Relaxed point defects in Sc6Rh2In (Immm)

Each is one defect in a periodic cell, named by the atoms that it adds and removes. Nearby atoms may have rearranged, and its site needn't be the most stable one. Unless it was free, the lattice is the bulk crystal's, which may come from another functional.

One Sc vacancy (In8Rh16Sc47, net moment 1.6 μB), relaxed in r2SCAN:
71
Lattice="-8.8233 -8.9697 0 8.8233 0 -9.6942 17.6466 -17.9394 -19.3883" pbc="T T T"
Sc 24.763 -17.97 -27.419
Sc 17.698 -24.319 -26.747
Sc 22.103 -19.824 -26.551
Rh 22.103 -14.915 -24.286
Sc 15.876 -19.602 -24.158
Sc 19.552 -19.602 -24.208
Sc 19.562 -16.262 -24.223
Rh 17.718 -17.943 -22.923
Sc 14.962 -22.381 -22.574
Sc 20.421 -13.411 -22.575
Sc 13.28 -19.751 -22.01
Sc 17.714 -15.329 -21.675
Sc 15.994 -17.975 -21.033
Rh 13.279 -22.466 -20.645
Sc 11.389 -24.125 -19.393
In 8.828 -22.443 -19.35
Sc 11.405 -20.776 -19.428
In 13.28 -17.983 -19.42
Sc 15.11 -15.151 -19.444
Sc 15.064 -11.808 -19.358
Rh 8.893 -25.479 -19.336
Rh 8.803 -19.431 -19.315
Rh 13.28 -13.682 -18.062
Sc 10.62 -17.97 -17.727
Sc 15.798 -9.033 -17.619
Sc 8.862 -15.349 -17.053
Sc 8.909 -20.588 -17.044
Sc 13.279 -16.096 -16.875
Sc 6.171 -22.343 -16.203
Sc 11.565 -13.372 -16.204
Rh 8.853 -17.972 -15.899
In 13.28 -9.145 -14.92
Rh 4.457 -14.943 -14.559
Rh 13.28 -11.965 -14.605
Sc 6.986 -16.314 -14.522
In 8.885 -13.474 -14.512
Sc 10.685 -10.632 -14.465
Sc 10.752 -7.343 -14.521
Rh 8.843 -8.973 -13.229
Sc 6.199 -13.488 -12.879
Sc 11.537 -4.518 -12.879
Sc 4.457 -16.203 -12.331
Sc 4.456 -10.836 -12.229
Sc 8.839 -11.622 -11.958
Sc 8.845 -6.359 -11.982
Sc 1.743 -17.975 -11.34
Sc 7.113 -8.999 -11.308
Rh 4.456 -13.469 -11.033
Sc 2.625 -15.15 -9.751
In 0.085 -13.474 -9.656
Sc 2.672 -11.807 -9.663
In 4.456 -8.95 -9.728
Sc 6.347 -6.186 -9.698
Sc 6.332 -2.836 -9.734
Rh 0.019 -16.511 -9.641
Rh 0.11 -10.461 -9.621
Rh 4.456 -4.472 -8.342
Sc 1.938 -9.034 -7.924
Sc 0.004 -11.619 -7.349
Sc 4.456 -7.017 -7.197
Sc -2.597 -13.45 -6.509
Sc 2.687 -4.481 -6.509
Rh 0.06 -9.003 -6.204
In -4.368 -8.978 -4.863
Rh -4.367 -12.004 -4.847
Sc -1.816 -10.633 -4.82
Sc -1.826 -7.293 -4.835
In 0.028 -4.504 -4.818
Sc -4.367 -7.095 -2.563
Sc 0.074 -2.652 -2.264
Sc -7.023 -8.999 -1.614
